Relaxed crystal structures

HfRh2Sn2 (Pmmn), relaxed in r2SCAN:
{"group": "Pmmn", "origin": 2, "cell": {"a": 4.481, "b": 4.524, "c": 9.566}, "sites": [["Hf", "2a", 0.25, 0.25, 0.1719], ["Rh", "2b", 0.25, 0.75, 0.3255], ["Rh", "2b", 0.25, 0.75, 0.9928], ["Sn", "2a", 0.25, 0.25, 0.4977], ["Sn", "2a", 0.25, 0.25, 0.8273]]}

HfCoRhSn (F-43m), relaxed in r2SCAN:
{"group": "F-43m", "cell": {"a": 6.374}, "sites": [["Sn", "4a", 0, 0, 0], ["Hf", "4b", 0.5, 0.5, 0.5], ["Co", "4c", 0.25, 0.25, 0.25], ["Rh", "4d", 0.75, 0.75, 0.75]]}

ScCoRhSn (F-43m), relaxed in r2SCAN:
{"group": "F-43m", "cell": {"a": 6.336}, "sites": [["Sn", "4a", 0, 0, 0], ["Sc", "4b", 0.5, 0.5, 0.5], ["Co", "4c", 0.25, 0.25, 0.25], ["Rh", "4d", 0.75, 0.75, 0.75]]}

VCoRhSn (F-43m), relaxed in r2SCAN:
{"group": "F-43m", "cell": {"a": 6.149}, "sites": [["Sn", "4a", 0, 0, 0], ["V", "4b", 0.5, 0.5, 0.5], ["Co", "4c", 0.25, 0.25, 0.25], ["Rh", "4d", 0.75, 0.75, 0.75]]}

Ti4Fe4Rh3Sn4 (P-43m), relaxed in r2SCAN:
{"group": "P-43m", "cell": {"a": 6.186}, "sites": [["Fe", "1a", 0, 0, 0], ["Fe", "3d", 0.5, 0, 0], ["Rh", "3c", 0, 0.5, 0.5], ["Ti", "4e", 0.2482, 0.2482, 0.2482], ["Sn", "4e", 0.75, 0.75, 0.75]]}

Ti2FeRh2Sn2 (R3m), relaxed in r2SCAN:
{"group": "R3m", "cell": {"a": 4.375, "c": 21.223}, "sites": [["Sn", "3a", 0, 0, 0], ["Rh", "3a", 0, 0, 0.1265], ["Ti", "3a", 0, 0, 0.2511], ["Fe", "3a", 0, 0, 0.378], ["Sn", "3a", 0, 0, 0.505], ["Rh", "3a", 0, 0, 0.6298], ["Ti", "3a", 0, 0, 0.7555]]}

Ti4Fe3RuRh3Sn4 (P-43m), relaxed in r2SCAN:
{"group": "P-43m", "cell": {"a": 6.2}, "sites": [["Ru", "1a", 0, 0, 0], ["Fe", "3d", 0.5, 0, 0], ["Rh", "3c", 0, 0.5, 0.5], ["Ti", "4e", 0.2465, 0.2465, 0.2465], ["Sn", "4e", 0.7438, 0.7438, 0.7438]]}

Ti3Fe2Rh3Sn3 (P3m1), relaxed in PBEsol:
{"group": "P3m1", "cell": {"a": 4.333, "c": 10.574}, "sites": [["Sn", "1a", 0, 0, 0], ["Rh", "1a", 0, 0, 0.2565], ["Ti", "1a", 0, 0, 0.5089], ["Sn", "1c", "2/3", "1/3", 0.3376], ["Rh", "1c", "2/3", "1/3", 0.5847], ["Ti", "1c", "2/3", "1/3", 0.8351], ["Fe", "1c", "2/3", "1/3", 0.0879], ["Sn", "1b", "1/3", "2/3", 0.6763], ["Rh", "1b", "1/3", "2/3", 0.925], ["Ti", "1b", "1/3", "2/3", 0.1725], ["Fe", "1b", "1/3", "2/3", 0.4223]]}

Ti3Fe2Rh3Sn3 (Imm2), relaxed in r2SCAN:
{"group": "Imm2", "cell": {"a": 4.389, "b": 13.118, "c": 6.189}, "sites": [["Fe", "4d", 0, 0.3361, 0], ["Rh", "2a", 0, 0, 0.5044], ["Rh", "4d", 0, 0.3267, 0.5006], ["Ti", "2b", 0, 0.5, 0.754], ["Ti", "4d", 0, 0.1653, 0.7527], ["Sn", "2b", 0, 0.5, 0.2676], ["Sn", "4d", 0, 0.1614, 0.2426]]}

Hf3Fe2Rh3Sn3 (Imm2), relaxed in r2SCAN:
{"group": "Imm2", "cell": {"a": 4.494, "b": 13.453, "c": 6.354}, "sites": [["Fe", "4d", 0, 0.3347, 0], ["Rh", "2a", 0, 0, 0.4968], ["Rh", "4d", 0, 0.3294, 0.5033], ["Hf", "2b", 0, 0.5, 0.7424], ["Hf", "4d", 0, 0.1632, 0.7564], ["Sn", "2b", 0, 0.5, 0.2538], ["Sn", "4d", 0, 0.1652, 0.2492]]}

HfTi2Fe2Rh3Sn3 (Imm2), relaxed in r2SCAN:
{"group": "Imm2", "cell": {"a": 4.407, "b": 13.285, "c": 6.244}, "sites": [["Fe", "4d", 0, 0.3324, 0], ["Rh", "2a", 0, 0, 0.4988], ["Rh", "4d", 0, 0.3272, 0.4935], ["Hf", "2b", 0, 0.5, 0.7395], ["Ti", "4d", 0, 0.1651, 0.7477], ["Sn", "2b", 0, 0.5, 0.2551], ["Sn", "4d", 0, 0.1641, 0.2408]]}

ZrTi2Fe2Rh3Sn3 (Imm2), relaxed in r2SCAN:
{"group": "Imm2", "cell": {"a": 4.412, "b": 13.325, "c": 6.259}, "sites": [["Fe", "4d", 0, 0.3318, 0], ["Rh", "2a", 0, 0, 0.4997], ["Rh", "4d", 0, 0.3266, 0.4914], ["Zr", "2b", 0, 0.5, 0.7364], ["Ti", "4d", 0, 0.1649, 0.7473], ["Sn", "2b", 0, 0.5, 0.2525], ["Sn", "4d", 0, 0.1641, 0.2403]]}

ZrTi2Fe2Rh3Sn3 (P3m1), relaxed in r2SCAN:
{"group": "P3m1", "cell": {"a": 4.413, "c": 10.881}, "sites": [["Sn", "1a", 0, 0, 0.002], ["Rh", "1a", 0, 0, 0.2528], ["Ti", "1a", 0, 0, 0.5016], ["Sn", "1c", "2/3", "1/3", 0.3314], ["Rh", "1c", "2/3", "1/3", 0.5742], ["Zr", "1c", "2/3", "1/3", 0.8254], ["Fe", "1c", "2/3", "1/3", 0.087], ["Sn", "1b", "1/3", "2/3", 0.6639], ["Rh", "1b", "1/3", "2/3", 0.9197], ["Ti", "1b", "1/3", "2/3", 0.168], ["Fe", "1b", "1/3", "2/3", 0.4166]]}

ZrTi2Fe2Rh3Sn3 (P3m1), relaxed in r2SCAN:
{"group": "P3m1", "cell": {"a": 4.45, "c": 10.732}, "sites": [["Sn", "1a", 0, 0, 0], ["Rh", "1a", 0, 0, 0.2538], ["Zr", "1a", 0, 0, 0.5165], ["Sn", "1c", "2/3", "1/3", 0.3392], ["Rh", "1c", "2/3", "1/3", 0.596], ["Ti", "1c", "2/3", "1/3", 0.8399], ["Fe", "1c", "2/3", "1/3", 0.0875], ["Sn", "1b", "1/3", "2/3", 0.6848], ["Rh", "1b", "1/3", "2/3", 0.9311], ["Ti", "1b", "1/3", "2/3", 0.1746], ["Fe", "1b", "1/3", "2/3", 0.4228]]}
